Relaxed crystal structures

Cs3LiCl4 (Amm2), relaxed in r2SCAN+rVV10:
{"group": "Amm2", "cell": {"a": 10.066, "b": 4.222, "c": 12.661}, "sites": [["Cs", "2a", 0, 0, 0], ["Cs", "4c", 0.2704, 0, 0.2283], ["Li", "2b", 0.5, 0, 0.4489], ["Cl", "2a", 0, 0, 0.7312], ["Cl", "2b", 0.5, 0, 0.8399], ["Cl", "4c", 0.2794, 0, 0.5115]]}

CsNaBr2 (P4/mmm), relaxed in r2SCAN+rVV10:
{"group": "P4/mmm", "cell": {"a": 5.736, "c": 4.581}, "sites": [["Cs", "1d", 0.5, 0.5, 0.5], ["Na", "1a", 0, 0, 0], ["Br", "2f", 0, 0.5, 0]]}

Cs2NaBr3 (Immm), relaxed in r2SCAN+rVV10:
{"group": "Immm", "cell": {"a": 4.643, "b": 5.66, "c": 18.574}, "sites": [["Cs", "4i", 0, 0, 0.348], ["Na", "2a", 0, 0, 0], ["Br", "4i", 0, 0, 0.1548], ["Br", "2d", 0, 0.5, 0]]}

Cs2NaLiBr4 (P4/mmm), relaxed in r2SCAN+rVV10:
{"group": "P4/mmm", "cell": {"a": 7.869, "c": 4.699}, "sites": [["Cs", "2e", 0, 0.5, 0.5], ["Na", "1a", 0, 0, 0], ["Li", "1c", 0.5, 0.5, 0], ["Br", "4j", 0.2585, 0.2585, 0]]}

Cs2NaBr3 (Pmmm), relaxed in r2SCAN+rVV10:
{"group": "Pmmm", "cell": {"a": 4.438, "b": 5.822, "c": 17.516}, "sites": [["Cs", "1b", 0.5, 0, 0], ["Cs", "2s", 0.5, 0, 0.3273], ["Cs", "1h", 0.5, 0.5, 0.5], ["Na", "2r", 0, 0.5, 0.164], ["Br", "1e", 0, 0.5, 0], ["Br", "2q", 0, 0, 0.1641], ["Br", "2r", 0, 0.5, 0.327], ["Br", "1c", 0, 0, 0.5]]}

Cs2LiBr3 (Pmmm), relaxed in r2SCAN+rVV10:
{"group": "Pmmm", "cell": {"a": 4.556, "b": 5.656, "c": 16.806}, "sites": [["Cs", "1b", 0.5, 0, 0], ["Cs", "2s", 0.5, 0, 0.3213], ["Cs", "1h", 0.5, 0.5, 0.5], ["Li", "2r", 0, 0.5, 0.1594], ["Br", "1e", 0, 0.5, 0], ["Br", "2q", 0, 0, 0.1607], ["Br", "2r", 0, 0.5, 0.3148], ["Br", "1c", 0, 0, 0.5]]}

Cs5Na3Br8 (Pmmm), relaxed in r2SCAN+rVV10:
{"group": "Pmmm", "cell": {"a": 4.469, "b": 5.799, "c": 23.253}, "sites": [["Cs", "2t", 0.5, 0.5, 0.1235], ["Cs", "2t", 0.5, 0.5, 0.3699], ["Cs", "1d", 0.5, 0, 0.5], ["Na", "1a", 0, 0, 0], ["Na", "2q", 0, 0, 0.2471], ["Br", "1e", 0, 0.5, 0], ["Br", "2q", 0, 0, 0.1235], ["Br", "2r", 0, 0.5, 0.2471], ["Br", "2q", 0, 0, 0.3699], ["Br", "1g", 0, 0.5, 0.5]]}

Cs3Na2Br5 (Pmmm), relaxed in r2SCAN:
{"group": "Pmmm", "cell": {"a": 4.588, "b": 5.829, "c": 29.264}, "sites": [["Cs", "1b", 0.5, 0, 0], ["Cs", "2s", 0.5, 0, 0.1974], ["Cs", "2s", 0.5, 0, 0.3942], ["Cs", "1h", 0.5, 0.5, 0.5], ["Na", "2r", 0, 0.5, 0.0988], ["Na", "2r", 0, 0.5, 0.2964], ["Br", "1e", 0, 0.5, 0], ["Br", "2q", 0, 0, 0.0987], ["Br", "2r", 0, 0.5, 0.1975], ["Br", "2q", 0, 0, 0.2962], ["Br", "2r", 0, 0.5, 0.3946], ["Br", "1c", 0, 0, 0.5]]}

Cs3Rb2Na3Br8 (Pmmm), relaxed in r2SCAN+rVV10:
{"group": "Pmmm", "cell": {"a": 4.353, "b": 5.764, "c": 23.059}, "sites": [["Rb", "2t", 0.5, 0.5, 0.1208], ["Cs", "2t", 0.5, 0.5, 0.3672], ["Cs", "1d", 0.5, 0, 0.5], ["Na", "1a", 0, 0, 0], ["Na", "2q", 0, 0, 0.2443], ["Br", "1e", 0, 0.5, 0], ["Br", "2q", 0, 0, 0.1218], ["Br", "2r", 0, 0.5, 0.2411], ["Br", "2q", 0, 0, 0.3678], ["Br", "1g", 0, 0.5, 0.5]]}

Cs3Na2Br5 (Cmmm), relaxed in r2SCAN:
{"group": "Cmmm", "cell": {"a": 29.248, "b": 5.831, "c": 4.591}, "sites": [["Cs", "2d", 0, 0, 0.5], ["Cs", "4h", 0.1967, 0, 0.5], ["Na", "4g", 0.401, 0, 0], ["Br", "2b", 0.5, 0, 0], ["Br", "4g", 0.0988, 0, 0], ["Br", "4g", 0.3029, 0, 0]]}
